Relaxed point defects in Be2P6Zn (P-1)

Each is one defect in a periodic cell, named by the atoms that it adds and removes. Nearby atoms may have rearranged, and its site needn't be the most stable one. Unless it was free, the lattice is the bulk crystal's, which may come from another functional.

One Be vacancy (Be31P96Zn16, charge -2), loosely relaxed in r2SCAN:
143
Lattice="-1.0413 -6.9589 -7.228 0.0346 -7.0368 7.2284 -24.4184 0.0032 0.0016" pbc="T T T"
Zn -22.057 -6.521 -6.563
P -2.867 -6.88 -6.163
P -7.433 -6.454 -5.86
Be -8.812 -8.161 -5.748
P -12.417 -6.168 -5.474
Be -13.789 -7.764 -5.377
P -18.747 -7.44 -5.048
Be -24.694 -8.78 -4.571
P -23.387 -7.033 -4.643
P -24.65 -5.23 -4.553
Zn -4.275 -9.56 -4.276
P -3.935 -7.195 -4.275
Zn -5.896 -5.928 -4.129
P -9.878 -8.067 -3.872
Be -9.686 -4.594 -3.867
P -11.317 -9.741 -3.728
P -11.065 -6.227 -3.728
P -14.924 -7.695 -3.488
P -14.67 -4.242 -3.493
Be -16.293 -9.351 -3.375
P -16.114 -5.88 -3.423
Zn -20.019 -8.029 -3.162
P -20.061 -10.437 -3.108
P -19.571 -3.373 -3.131
P -22.01 -6.768 -2.956
Zn -21.641 -4.394 -2.959
P -1.302 -8.725 -2.676
Be -1.245 -5.175 -2.66
P -2.563 -6.919 -2.586
P -2.831 -10.295 -2.549
P -2.328 -3.298 -2.55
P -7.435 -10.059 -2.238
P -7.193 -6.468 -2.21
P -6.931 -3.061 -2.238
P -8.936 -11.656 -2.12
Be -8.577 -8.181 -2.131
P -8.433 -4.658 -2.121
Be -12.507 -9.615 -1.851
P -13.758 -11.34 -1.778
Be -12.221 -6.189 -1.838
P -13.258 -4.344 -1.769
Be -12.007 -2.617 -1.848
P -13.564 -7.795 -1.748
P -17.295 -9.31 -1.491
Be -17.129 -5.787 -1.524
P -16.8 -2.311 -1.489
P -18.779 -10.916 -1.396
P -18.52 -7.495 -1.38
P -18.29 -3.916 -1.423
P -23.082 -7.075 -1.07
P -23.379 -10.693 -1.02
Be -24.42 -8.775 -0.955
P -22.877 -3.698 -1.031
Be -23.917 -1.779 -0.955
P -24.884 -12.304 -0.935
P -24.38 -5.308 -0.94
P -3.852 -9.832 -0.669
Zn -3.858 -7.441 -0.666
P -3.349 -2.833 -0.67
P -6.324 -13.183 -0.519
Zn -5.971 -10.805 -0.519
P -5.821 -6.185 -0.518
Zn -5.468 -3.807 -0.519
P -11.276 -13.248 -0.165
Be -9.911 -11.577 -0.207
P -11.081 -9.774 -0.155
P -9.613 -8.133 -0.216
P -10.765 -6.252 -0.164
Be -9.408 -4.576 -0.208
P -10.578 -2.771 -0.156
P -9.111 -1.13 -0.215
P -14.868 -11.251 0.147
Be -16.032 -9.432 0.224
P -14.667 -7.746 0.171
P -15.816 -5.863 0.212
P -14.35 -4.221 0.158
Be -15.529 -2.408 0.221
P -14.181 -0.712 0.167
P -16.334 -12.852 0.287
P -19.59 -7.8 0.511
Zn -19.435 -3.215 0.51
P -19.102 -0.864 0.543
Zn -19.906 -10.184 0.572
P -22.057 -11.154 0.669
Zn -21.538 -6.555 0.664
P -21.572 -4.165 0.666
P -1.036 -8.689 0.938
P -0.532 -1.692 0.937
Be -1.486 -12.217 0.955
P -2.54 -10.3 1.025
Be -0.981 -5.22 0.952
P -2.036 -3.303 1.024
P -2.328 -6.919 1.066
P -7.147 -10.084 1.408
P -6.897 -6.492 1.368
P -6.643 -3.084 1.408
P -8.635 -11.686 1.491
Be -8.274 -8.204 1.481
P -8.132 -4.685 1.491
P -12.172 -9.649 1.771
Be -13.235 -7.806 1.849
P -11.869 -6.208 1.754
P -11.669 -2.642 1.771
Be -13.46 -11.375 1.852
Be -12.941 -4.376 1.851
P -17.034 -9.361 2.128
Be -16.85 -5.816 2.131
P -16.528 -2.324 2.121
P -18.227 -7.511 2.206
P -17.993 -3.96 2.241
P -18.491 -10.987 2.267
P -23.085 -10.702 2.548
P -22.583 -3.702 2.548
P -22.852 -7.075 2.588
Be -24.157 -8.824 2.658
P -24.114 -5.269 2.676
Zn -3.737 -9.598 2.952
P -3.397 -7.234 2.953
P -5.856 -10.563 3.113
Zn -5.358 -5.966 3.1
P -5.353 -3.565 3.113
P -9.34 -8.112 3.357
Be -9.147 -4.629 3.362
P -10.781 -9.785 3.499
P -10.52 -6.269 3.5
P -14.375 -7.77 3.731
P -14.114 -4.249 3.724
Be -15.759 -9.416 3.86
P -15.55 -5.925 3.877
Zn -19.498 -8.034 4.143
P -21.486 -6.796 4.278
Zn -21.125 -4.435 4.278
P -0.765 -8.764 4.553
P -2.024 -6.957 4.642
Be -0.706 -5.213 4.571
P -6.655 -6.507 5.019
Be -8.039 -8.22 5.099
Be -11.685 -6.228 5.378
P -13.03 -7.832 5.481
Be -16.585 -5.835 5.789
P -17.992 -7.535 5.884
P -22.547 -7.111 6.166
Zn -3.32 -7.48 6.562

One Be vacancy (Be31P96Zn16, charge -1, atomic moments summing to 0.5 μB), relaxed in r2SCAN:
143
Lattice="-1.0413 -6.9589 -7.228 0.0346 -7.0368 7.2284 -24.4184 0.0032 0.0016" pbc="T T T"
Zn -22.076 -6.522 -6.562
P -2.868 -6.88 -6.163
P -7.437 -6.453 -5.86
Be -8.81 -8.165 -5.747
P -12.401 -6.168 -5.476
Be -13.757 -7.772 -5.385
P -18.763 -7.455 -5.072
Be -24.7 -8.781 -4.571
P -23.391 -7.035 -4.643
P -24.652 -5.231 -4.553
Zn -4.275 -9.56 -4.277
P -3.936 -7.196 -4.275
Zn -5.895 -5.927 -4.131
P -9.878 -8.074 -3.869
Be -9.679 -4.593 -3.869
P -11.317 -9.749 -3.726
P -11.055 -6.231 -3.729
P -14.925 -7.698 -3.521
P -14.636 -4.2 -3.498
Be -16.302 -9.348 -3.377
P -16.076 -5.838 -3.444
Zn -20.035 -8.027 -3.157
P -20.06 -10.441 -3.107
P -19.586 -3.36 -3.117
P -22.014 -6.762 -2.958
Zn -21.661 -4.391 -2.952
P -1.304 -8.726 -2.676
Be -1.248 -5.176 -2.659
P -2.833 -10.296 -2.55
P -2.564 -6.919 -2.587
P -2.329 -3.299 -2.55
P -7.432 -10.06 -2.239
P -7.191 -6.468 -2.212
P -6.93 -3.062 -2.24
P -8.934 -11.655 -2.123
Be -8.57 -8.182 -2.132
P -8.431 -4.658 -2.123
Be -12.512 -9.614 -1.854
Be -11.992 -2.619 -1.851
P -13.765 -11.347 -1.76
P -13.573 -7.783 -1.765
Be -12.21 -6.191 -1.845
P -13.245 -4.348 -1.764
P -17.294 -9.31 -1.49
Be -17.171 -5.778 -1.546
P -16.8 -2.311 -1.488
P -18.782 -10.91 -1.386
P -18.527 -7.502 -1.385
P -18.293 -3.905 -1.422
P -23.083 -7.078 -1.071
P -23.377 -10.69 -1.018
Be -24.424 -8.776 -0.955
P -22.882 -3.698 -1.026
Be -23.923 -1.778 -0.955
P -24.882 -12.301 -0.935
P -24.38 -5.311 -0.94
P -3.853 -9.832 -0.67
Zn -3.859 -7.442 -0.667
P -3.349 -2.834 -0.67
P -6.327 -13.185 -0.518
Zn -5.969 -10.808 -0.52
P -5.823 -6.187 -0.518
Zn -5.465 -3.81 -0.521
P -11.266 -13.247 -0.167
Be -9.908 -11.572 -0.212
P -11.081 -9.764 -0.161
P -9.611 -8.129 -0.218
P -10.766 -6.252 -0.165
Be -9.403 -4.578 -0.211
P -10.572 -2.772 -0.158
P -9.107 -1.131 -0.217
P -14.862 -11.247 0.175
Be -16.039 -9.435 0.229
P -14.674 -7.748 0.154
P -15.82 -5.868 0.187
P -14.351 -4.232 0.151
Be -15.526 -2.426 0.217
P -14.152 -0.757 0.163
P -16.297 -12.902 0.312
P -19.585 -7.796 0.517
Zn -19.452 -3.226 0.519
P -19.122 -0.873 0.534
Zn -19.92 -10.183 0.576
P -22.06 -11.16 0.674
Zn -21.549 -6.559 0.665
P -21.577 -4.173 0.668
P -1.038 -8.689 0.938
P -0.535 -1.692 0.937
Be -1.488 -12.217 0.955
P -2.54 -10.301 1.025
Be -0.984 -5.221 0.953
P -2.037 -3.305 1.024
P -2.33 -6.919 1.065
P -7.146 -10.082 1.407
P -6.897 -6.493 1.369
P -6.643 -3.085 1.405
P -8.635 -11.682 1.489
Be -8.271 -8.203 1.48
P -8.13 -4.687 1.489
P -12.165 -9.639 1.767
Be -13.237 -7.802 1.843
P -11.872 -6.206 1.753
P -11.661 -2.653 1.77
Be -13.426 -11.37 1.852
Be -12.943 -4.378 1.857
P -17.028 -9.351 2.14
Be -16.846 -5.815 2.132
P -16.528 -2.331 2.111
P -18.225 -7.506 2.213
P -17.993 -3.963 2.241
P -18.493 -10.972 2.301
P -22.586 -3.701 2.548
P -23.088 -10.702 2.551
P -22.854 -7.077 2.587
Be -24.162 -8.824 2.658
P -24.114 -5.27 2.676
Zn -3.737 -9.597 2.952
P -3.396 -7.233 2.954
P -5.856 -10.563 3.111
Zn -5.355 -5.965 3.098
P -5.354 -3.564 3.11
P -9.339 -8.11 3.358
Be -9.14 -4.632 3.36
P -10.776 -9.783 3.497
P -10.519 -6.267 3.496
P -14.372 -7.759 3.737
P -14.117 -4.245 3.741
Be -15.753 -9.397 3.865
P -15.549 -5.92 3.904
Zn -19.515 -8.018 4.141
P -21.494 -6.787 4.28
Zn -21.135 -4.43 4.28
P -0.767 -8.765 4.553
P -2.025 -6.957 4.644
Be -0.708 -5.213 4.572
P -6.654 -6.507 5.017
Be -8.032 -8.221 5.098
Be -11.67 -6.225 5.38
P -13.013 -7.83 5.471
Be -16.619 -5.839 5.821
P -17.996 -7.543 5.887
P -22.552 -7.112 6.167
Zn -3.322 -7.481 6.562

One Zn vacancy (Be32P96Zn15, charge -2), loosely relaxed in r2SCAN:
143
Lattice="-1.0413 -6.9589 -7.228 0.0346 -7.0368 7.2284 -24.4184 0.0032 0.0016" pbc="T T T"
Zn -22.081 -6.527 -6.587
P -2.855 -6.878 -6.163
P -7.433 -6.451 -5.86
Be -8.808 -8.162 -5.747
P -12.409 -6.166 -5.475
Be -13.773 -7.765 -5.382
Be -17.414 -5.765 -5.09
P -18.779 -7.481 -5.018
P -23.387 -7.04 -4.652
Be -24.686 -8.789 -4.57
P -24.642 -5.228 -4.557
Zn -4.263 -9.558 -4.278
P -3.927 -7.194 -4.277
Zn -5.885 -5.927 -4.13
P -9.88 -8.07 -3.868
Be -9.681 -4.591 -3.866
P -11.321 -9.744 -3.726
P -11.061 -6.227 -3.727
P -14.917 -7.723 -3.498
P -14.657 -4.206 -3.501
Be -16.301 -9.363 -3.358
P -16.091 -5.879 -3.357
P -20.073 -10.433 -3.109
Zn -20.059 -8.034 -3.098
P -19.579 -3.375 -3.109
P -22.029 -6.779 -2.954
Zn -21.62 -4.418 -2.957
P -1.299 -8.725 -2.676
Be -1.23 -5.174 -2.659
P -2.831 -10.293 -2.55
P -2.555 -6.914 -2.587
P -2.321 -3.297 -2.548
P -7.432 -10.059 -2.24
P -7.188 -6.467 -2.209
P -6.928 -3.061 -2.237
P -8.934 -11.655 -2.121
Be -8.57 -8.181 -2.131
P -8.429 -4.657 -2.122
Be -12.01 -2.615 -1.85
P -13.774 -11.343 -1.76
Be -12.514 -9.614 -1.845
Be -12.219 -6.186 -1.842
P -13.268 -4.346 -1.768
P -13.572 -7.786 -1.746
P -17.306 -9.301 -1.485
Be -17.175 -5.782 -1.479
P -16.825 -2.276 -1.501
P -18.787 -10.909 -1.397
P -18.539 -7.495 -1.357
P -18.29 -3.914 -1.442
P -23.077 -7.08 -1.057
P -23.369 -10.701 -1.04
Be -24.411 -8.783 -0.957
P -22.864 -3.697 -1.03
Be -23.901 -1.769 -0.956
P -24.878 -12.303 -0.939
P -24.367 -5.307 -0.936
P -3.847 -9.826 -0.668
Zn -3.844 -7.438 -0.668
P -3.347 -2.827 -0.67
P -6.321 -13.182 -0.518
Zn -5.96 -10.802 -0.521
P -5.817 -6.185 -0.518
Zn -5.458 -3.806 -0.517
P -11.271 -13.248 -0.165
Be -9.907 -11.574 -0.209
P -11.081 -9.769 -0.156
P -9.612 -8.129 -0.216
P -10.767 -6.25 -0.165
Be -9.403 -4.576 -0.21
P -10.577 -2.771 -0.159
P -9.109 -1.131 -0.217
P -16.334 -12.865 0.222
P -14.872 -11.218 0.17
Be -16.056 -9.408 0.236
P -14.675 -7.742 0.176
P -15.828 -5.865 0.223
P -14.368 -4.219 0.157
Be -15.557 -2.408 0.193
P -14.17 -0.742 0.17
Zn -19.435 -3.164 0.489
P -19.067 -0.79 0.473
Zn -19.937 -10.16 0.553
P -19.566 -7.788 0.568
P -22.064 -11.158 0.665
Zn -21.544 -6.57 0.697
P -21.559 -4.161 0.671
Be -1.475 -12.212 0.948
P -1.029 -8.694 0.938
P -0.526 -1.696 0.937
P -2.538 -10.299 1.03
Be -0.97 -5.215 0.955
P -2.033 -3.304 1.022
P -2.318 -6.918 1.063
P -7.146 -10.082 1.407
P -6.895 -6.49 1.368
P -6.642 -3.083 1.411
P -8.634 -11.683 1.491
Be -8.27 -8.201 1.482
P -8.131 -4.685 1.491
P -12.171 -9.643 1.772
P -11.872 -6.205 1.753
Be -12.945 -4.374 1.849
P -11.667 -2.646 1.769
Be -13.446 -11.373 1.853
Be -13.235 -7.804 1.851
P -17.021 -9.308 2.14
Be -16.884 -5.84 2.13
P -16.502 -2.335 2.123
P -17.998 -3.938 2.236
P -18.504 -10.937 2.279
P -18.268 -7.513 2.307
P -23.074 -10.701 2.552
P -22.843 -7.069 2.626
P -22.569 -3.708 2.561
Be -24.142 -8.814 2.657
P -24.111 -5.262 2.676
Zn -3.727 -9.597 2.956
P -3.387 -7.233 2.951
P -5.855 -10.559 3.112
Zn -5.345 -5.968 3.098
P -5.348 -3.563 3.112
P -9.34 -8.107 3.36
Be -9.144 -4.63 3.362
P -10.78 -9.782 3.502
P -10.524 -6.265 3.502
P -14.384 -7.762 3.728
P -14.118 -4.251 3.729
Be -15.773 -9.399 3.872
P -15.559 -5.917 3.872
P -21.4 -6.925 4.264
Zn -21.113 -4.559 4.273
P -0.757 -8.764 4.553
P -2.016 -6.954 4.642
Be -0.698 -5.204 4.57
P -6.65 -6.505 5.018
Be -8.031 -8.219 5.097
Be -11.683 -6.225 5.387
P -13.035 -7.824 5.477
P -18.047 -7.524 5.775
Be -16.648 -5.857 5.757
P -22.538 -7.108 6.125
Zn -3.306 -7.475 6.561

One Zn vacancy (Be32P96Zn15, charge -1, atomic moments summing to 0.5 μB), loosely relaxed in r2SCAN:
143
Lattice="-1.0413 -6.9589 -7.228 0.0346 -7.0368 7.2284 -24.4184 0.0032 0.0016" pbc="T T T"
Zn -22.083 -6.532 -6.593
P -2.86 -6.875 -6.162
P -7.434 -6.452 -5.859
Be -8.808 -8.162 -5.746
P -12.408 -6.166 -5.475
Be -13.773 -7.762 -5.383
Be -17.393 -5.789 -5.1
P -18.775 -7.482 -5.006
P -23.383 -7.035 -4.654
Be -24.688 -8.79 -4.566
P -24.644 -5.228 -4.558
Zn -4.269 -9.558 -4.273
P -3.929 -7.194 -4.276
Zn -5.889 -5.928 -4.128
P -9.881 -8.07 -3.869
Be -9.678 -4.59 -3.867
P -11.321 -9.743 -3.728
P -11.06 -6.226 -3.728
P -14.919 -7.722 -3.498
P -14.648 -4.201 -3.498
Be -16.3 -9.362 -3.358
P -16.088 -5.87 -3.357
P -20.085 -10.431 -3.107
Zn -20.067 -8.031 -3.099
P -19.527 -3.655 -3.114
P -22.029 -6.762 -2.951
Zn -21.721 -4.386 -2.948
P -1.302 -8.721 -2.675
Be -1.235 -5.17 -2.659
P -2.558 -6.91 -2.586
P -2.83 -10.294 -2.548
P -2.326 -3.297 -2.548
P -7.432 -10.057 -2.24
P -7.191 -6.467 -2.209
P -6.928 -3.058 -2.239
P -8.932 -11.654 -2.122
Be -8.57 -8.181 -2.131
P -8.429 -4.655 -2.122
P -13.771 -11.344 -1.764
Be -12.51 -9.613 -1.848
Be -12.213 -6.187 -1.843
P -13.26 -4.346 -1.767
Be -12.003 -2.613 -1.85
P -13.574 -7.783 -1.747
P -17.303 -9.302 -1.487
Be -17.158 -5.803 -1.476
P -16.806 -2.256 -1.506
P -18.788 -10.907 -1.405
P -18.537 -7.496 -1.371
P -18.258 -3.896 -1.38
P -23.076 -7.073 -1.052
P -23.369 -10.703 -1.047
Be -24.413 -8.783 -0.96
P -22.877 -3.682 -1.006
Be -23.916 -1.758 -0.952
P -24.877 -12.305 -0.936
P -24.372 -5.304 -0.933
P -3.848 -9.823 -0.669
Zn -3.852 -7.436 -0.668
P -3.346 -2.824 -0.669
P -6.324 -13.178 -0.516
Zn -5.962 -10.802 -0.522
P -5.821 -6.181 -0.517
Zn -5.46 -3.804 -0.519
P -11.269 -13.246 -0.164
Be -9.904 -11.572 -0.21
P -11.081 -9.768 -0.158
P -9.613 -8.128 -0.217
P -10.765 -6.248 -0.165
Be -9.401 -4.574 -0.21
P -10.577 -2.769 -0.157
P -9.11 -1.13 -0.217
P -16.328 -12.858 0.208
P -14.861 -11.217 0.167
Be -16.047 -9.412 0.228
P -14.675 -7.738 0.173
P -15.824 -5.858 0.232
P -14.361 -4.219 0.156
Be -15.55 -2.412 0.197
P -14.172 -0.742 0.166
Zn -19.964 -10.136 0.52
Zn -19.462 -3.137 0.534
P -19.049 -0.779 0.474
P -19.548 -7.78 0.563
P -22.066 -11.166 0.659
Zn -21.544 -6.58 0.705
P -21.561 -4.173 0.681
Be -1.481 -12.211 0.948
P -1.035 -8.689 0.936
P -0.531 -1.692 0.939
P -2.54 -10.299 1.027
Be -0.976 -5.214 0.96
P -2.036 -3.304 1.026
P -2.323 -6.913 1.063
P -7.144 -10.08 1.406
P -6.896 -6.491 1.369
P -6.642 -3.081 1.408
P -8.633 -11.681 1.49
Be -8.269 -8.201 1.481
P -8.129 -4.683 1.491
P -12.17 -9.64 1.77
Be -13.231 -7.8 1.849
P -11.869 -6.202 1.753
P -11.669 -2.644 1.769
Be -13.438 -11.373 1.854
Be -12.941 -4.374 1.851
P -17 -9.29 2.139
Be -16.89 -5.836 2.136
P -16.5 -2.335 2.124
P -18.473 -10.92 2.214
P -17.999 -3.934 2.245
P -18.271 -7.512 2.311
P -23.092 -10.685 2.532
P -22.845 -7.074 2.632
P -22.57 -3.713 2.571
Be -24.159 -8.802 2.656
P -24.112 -5.267 2.676
Zn -3.732 -9.597 2.954
P -3.391 -7.235 2.951
P -5.856 -10.563 3.112
Zn -5.35 -5.968 3.099
P -5.351 -3.565 3.112
P -9.341 -8.107 3.359
Be -9.14 -4.629 3.361
P -10.78 -9.78 3.5
P -10.521 -6.264 3.5
P -14.378 -7.752 3.73
P -14.118 -4.248 3.729
Be -15.757 -9.396 3.869
P -15.561 -5.913 3.872
P -21.384 -6.96 4.263
Zn -21.109 -4.583 4.273
P -0.766 -8.76 4.554
P -2.021 -6.948 4.642
Be -0.699 -5.205 4.571
P -6.651 -6.506 5.02
Be -8.031 -8.219 5.098
Be -11.673 -6.223 5.385
P -13.031 -7.821 5.477
P -18.052 -7.519 5.772
Be -16.653 -5.853 5.751
P -22.541 -7.112 6.118
Zn -3.312 -7.474 6.56

One P vacancy (Be32P95Zn16, charge +1), relaxed in r2SCAN:
143
Lattice="-1.0413 -6.9589 -7.228 0.0346 -7.0368 7.2284 -24.4184 0.0032 0.0016" pbc="T T T"
Zn -22.122 -6.508 -6.556
P -2.871 -6.879 -6.162
P -7.426 -6.455 -5.86
Be -8.786 -8.169 -5.746
P -12.376 -6.173 -5.473
Be -13.76 -7.754 -5.422
P -18.792 -7.512 -5.02
Be -17.62 -5.762 -4.78
Be -24.717 -8.781 -4.569
P -23.403 -7.039 -4.64
P -24.66 -5.231 -4.55
Zn -4.275 -9.556 -4.277
P -3.935 -7.195 -4.274
Zn -5.889 -5.926 -4.129
P -9.862 -8.079 -3.868
Be -9.66 -4.593 -3.866
P -11.305 -9.747 -3.735
P -11.037 -6.235 -3.727
P -14.9 -7.734 -3.519
P -14.636 -4.2 -3.518
Be -16.286 -9.365 -3.362
P -16.057 -5.881 -3.356
P -20.088 -10.425 -3.128
Zn -20.094 -8.027 -3.081
P -19.587 -3.421 -3.087
Zn -21.703 -4.396 -2.95
P -22.036 -6.756 -2.949
P -1.309 -8.725 -2.675
Be -1.258 -5.174 -2.656
P -2.835 -10.296 -2.551
P -2.567 -6.918 -2.585
P -2.331 -3.298 -2.548
P -7.422 -10.06 -2.241
P -7.185 -6.47 -2.211
P -6.919 -3.062 -2.242
P -8.922 -11.654 -2.125
Be -8.554 -8.186 -2.131
P -8.419 -4.657 -2.123
Be -12.464 -9.624 -1.849
P -13.567 -7.804 -1.759
Be -12.185 -6.193 -1.848
P -13.262 -4.336 -1.774
Be -11.952 -2.615 -1.847
P -13.797 -11.379 -1.718
P -17.296 -9.313 -1.495
Be -17.155 -5.791 -1.469
P -16.788 -2.305 -1.495
P -18.818 -10.878 -1.396
P -18.525 -7.505 -1.369
P -18.274 -3.906 -1.403
P -23.096 -7.077 -1.061
P -23.392 -10.69 -1.027
Be -24.441 -8.775 -0.953
P -22.887 -3.692 -1.024
Be -23.937 -1.778 -0.953
P -24.89 -12.304 -0.937
P -24.386 -5.306 -0.936
P -3.85 -9.833 -0.67
Zn -3.86 -7.446 -0.666
P -3.347 -2.833 -0.669
P -6.321 -13.185 -0.519
Zn -5.96 -10.813 -0.525
P -5.817 -6.187 -0.521
Zn -5.457 -3.815 -0.525
P -11.244 -13.256 -0.163
Be -9.882 -11.573 -0.211
P -11.066 -9.769 -0.158
P -9.599 -8.131 -0.218
P -10.755 -6.255 -0.17
Be -9.383 -4.58 -0.212
P -10.557 -2.768 -0.16
P -9.085 -1.136 -0.216
P -14.866 -11.342 0.145
Be -16.046 -9.508 0.205
P -14.645 -7.776 0.164
P -15.799 -5.869 0.218
P -14.325 -4.204 0.157
Be -15.523 -2.358 0.204
P -14.145 -0.639 0.15
Zn -20.005 -10.154 0.532
P -19.603 -7.797 0.518
Zn -19.466 -3.191 0.522
P -19.118 -0.808 0.522
P -22.089 -11.163 0.672
Zn -21.574 -6.548 0.669
P -21.576 -4.164 0.67
P -1.043 -8.688 0.938
P -0.539 -1.69 0.938
Be -1.498 -12.217 0.955
P -2.542 -10.301 1.026
Be -0.994 -5.219 0.955
P -2.038 -3.303 1.025
P -2.333 -6.918 1.066
P -7.133 -10.084 1.403
P -6.886 -6.495 1.365
P -6.629 -3.087 1.403
P -8.62 -11.683 1.491
Be -8.25 -8.206 1.475
P -8.116 -4.687 1.487
P -11.851 -6.21 1.749
Be -13.43 -11.39 1.813
P -12.16 -9.649 1.764
Be -13.211 -7.811 1.849
P -11.653 -2.642 1.76
Be -12.911 -4.376 1.852
P -16.992 -9.347 2.122
Be -16.854 -5.814 2.128
P -16.485 -2.336 2.121
P -18.533 -10.903 2.247
P -18.225 -7.532 2.205
P -17.986 -3.934 2.237
P -22.596 -3.696 2.549
P -23.102 -10.694 2.553
P -22.861 -7.078 2.585
Be -24.179 -8.818 2.66
P -24.119 -5.27 2.676
Zn -3.737 -9.596 2.953
P -3.398 -7.235 2.953
P -5.85 -10.565 3.11
Zn -5.351 -5.965 3.099
P -5.346 -3.567 3.11
P -9.322 -8.116 3.35
Be -9.119 -4.632 3.353
P -10.766 -9.779 3.496
P -10.496 -6.273 3.49
P -14.356 -7.762 3.742
P -14.095 -4.249 3.738
Be -15.747 -9.398 3.864
P -15.521 -5.919 3.884
Zn -19.55 -8.062 4.111
P -21.495 -6.797 4.277
Zn -21.164 -4.437 4.273
P -0.771 -8.763 4.555
P -2.029 -6.956 4.643
Be -0.719 -5.213 4.57
P -6.647 -6.508 5.017
Be -8.014 -8.224 5.094
Be -11.604 -6.238 5.371
P -13.045 -7.798 5.529
Be -16.849 -5.814 5.522
P -18.009 -7.559 5.869
P -22.558 -7.117 6.165
Zn -3.323 -7.483 6.562

One P vacancy (Be32P95Zn16, charge -1), loosely relaxed in r2SCAN:
143
Lattice="-1.0413 -6.9589 -7.228 0.0346 -7.0368 7.2284 -24.4184 0.0032 0.0016" pbc="T T T"
Zn -22.029 -6.515 -6.578
P -2.85 -6.877 -6.163
P -7.444 -6.454 -5.86
Be -8.83 -8.16 -5.75
P -12.439 -6.168 -5.476
Be -13.792 -7.78 -5.402
Be -17.419 -5.77 -5.095
P -18.815 -7.463 -4.989
Be -24.66 -8.787 -4.582
P -23.353 -7.034 -4.649
P -24.615 -5.227 -4.555
Zn -4.272 -9.558 -4.277
P -3.924 -7.19 -4.278
Zn -5.896 -5.928 -4.13
P -9.906 -8.064 -3.872
Be -9.701 -4.589 -3.866
P -11.343 -9.74 -3.736
P -11.091 -6.222 -3.725
P -14.898 -7.776 -3.519
P -14.713 -4.247 -3.491
Be -16.307 -9.382 -3.394
P -16.094 -5.963 -3.367
P -20.054 -10.414 -3.145
Zn -20.068 -8.026 -3.08
P -19.463 -3.459 -3.056
P -22.01 -6.755 -2.942
Zn -21.606 -4.393 -2.943
P -1.285 -8.724 -2.686
Be -1.224 -5.173 -2.663
P -2.814 -10.295 -2.558
P -2.548 -6.915 -2.591
P -2.312 -3.294 -2.556
P -7.45 -10.056 -2.236
P -7.202 -6.472 -2.212
P -6.952 -3.06 -2.236
P -8.951 -11.655 -2.123
Be -8.597 -8.179 -2.128
P -8.449 -4.667 -2.119
P -13.786 -11.337 -1.777
Be -12.52 -9.617 -1.85
Be -12.254 -6.182 -1.833
P -13.324 -4.343 -1.768
Be -12.049 -2.615 -1.848
P -13.586 -7.797 -1.742
P -17.842 -3.827 -1.661
P -17.301 -9.304 -1.493
Be -17.17 -5.831 -1.515
P -18.792 -10.898 -1.423
P -18.537 -7.503 -1.353
P -23.073 -7.072 -1.056
P -23.369 -10.689 -1.038
Be -24.415 -8.773 -0.956
P -22.851 -3.692 -1.039
Be -23.899 -1.775 -0.957
P -24.864 -12.304 -0.944
P -24.359 -5.301 -0.936
P -3.838 -9.834 -0.674
Zn -3.847 -7.437 -0.669
P -3.335 -2.837 -0.671
P -6.331 -13.184 -0.52
Zn -5.971 -10.8 -0.517
P -5.828 -6.189 -0.52
Zn -5.469 -3.804 -0.519
P -11.304 -13.25 -0.172
Be -9.929 -11.579 -0.208
P -9.647 -8.129 -0.21
Be -9.436 -4.589 -0.205
P -10.6 -2.779 -0.17
P -9.137 -1.131 -0.22
P -11.107 -9.775 -0.146
P -10.823 -6.262 -0.147
Be -15.859 -2.123 -0.002
P -14.523 -4.085 0.077
P -16.314 -12.781 0.224
P -14.834 -11.175 0.172
Be -16.04 -9.395 0.241
P -14.688 -7.71 0.182
P -15.86 -5.847 0.196
P -14.223 -0.7 0.164
Zn -19.225 -3.186 0.297
Zn -19.962 -10.179 0.498
P -19.581 -7.821 0.547
P -19.01 -0.788 0.451
P -21.47 -4.145 0.599
P -22.061 -11.158 0.654
Zn -21.513 -6.538 0.661
P -1.019 -8.687 0.942
P -0.516 -1.692 0.937
Be -1.464 -12.213 0.954
P -2.527 -10.299 1.026
Be -0.945 -5.223 0.963
P -2.019 -3.305 1.029
P -2.31 -6.913 1.066
P -7.162 -10.079 1.41
P -6.906 -6.493 1.369
P -6.658 -3.083 1.407
P -8.648 -11.686 1.491
Be -8.295 -8.198 1.482
P -8.145 -4.688 1.489
P -12.191 -9.644 1.79
P -11.962 -6.205 1.761
Be -13.028 -4.336 1.799
P -11.689 -2.651 1.75
Be -13.458 -11.363 1.87
Be -13.32 -7.841 1.914
Be -16.859 -5.81 2.13
P -16.523 -2.291 2.065
P -18.547 -10.947 2.215
P -17.024 -9.38 2.178
P -18.216 -7.528 2.248
P -17.984 -3.933 2.196
P -22.498 -3.694 2.508
P -23.046 -10.697 2.55
P -22.764 -7.086 2.61
Be -24.12 -8.815 2.66
P -24.026 -5.27 2.666
Zn -3.735 -9.596 2.953
P -3.387 -7.228 2.95
P -5.869 -10.558 3.116
Zn -5.358 -5.965 3.099
P -5.365 -3.558 3.113
P -9.378 -8.089 3.356
Be -9.167 -4.626 3.357
P -10.802 -9.774 3.512
P -10.572 -6.246 3.494
P -14.142 -4.281 3.716
P -14.555 -7.883 3.835
P -15.594 -5.934 3.896
Be -16.078 -9.646 4.124
Zn -19.271 -8.093 4.313
P -21.383 -6.825 4.327
Zn -21.102 -4.45 4.273
P -0.747 -8.759 4.549
P -2.005 -6.948 4.633
Be -0.67 -5.207 4.552
P -6.664 -6.505 5.018
Be -8.059 -8.211 5.094
Be -11.721 -6.23 5.373
P -13.091 -7.826 5.483
Be -16.624 -5.781 5.782
P -17.555 -7.667 6.048
P -22.521 -7.111 6.174
Zn -3.308 -7.474 6.558
